Relaxed crystal structures

Sr6GaN5 (P63/mcm), relaxed in r2SCAN+rVV10:
{"group": "P6_3/mcm", "cell": {"a": 6.645, "c": 12.941}, "sites": [["Sr", "12k", 0.4066, 0, 0.1241], ["Ga", "2a", 0, 0, 0.25], ["N", "4d", "1/3", "2/3", 0], ["N", "6g", 0.7154, 0, 0.25]]}
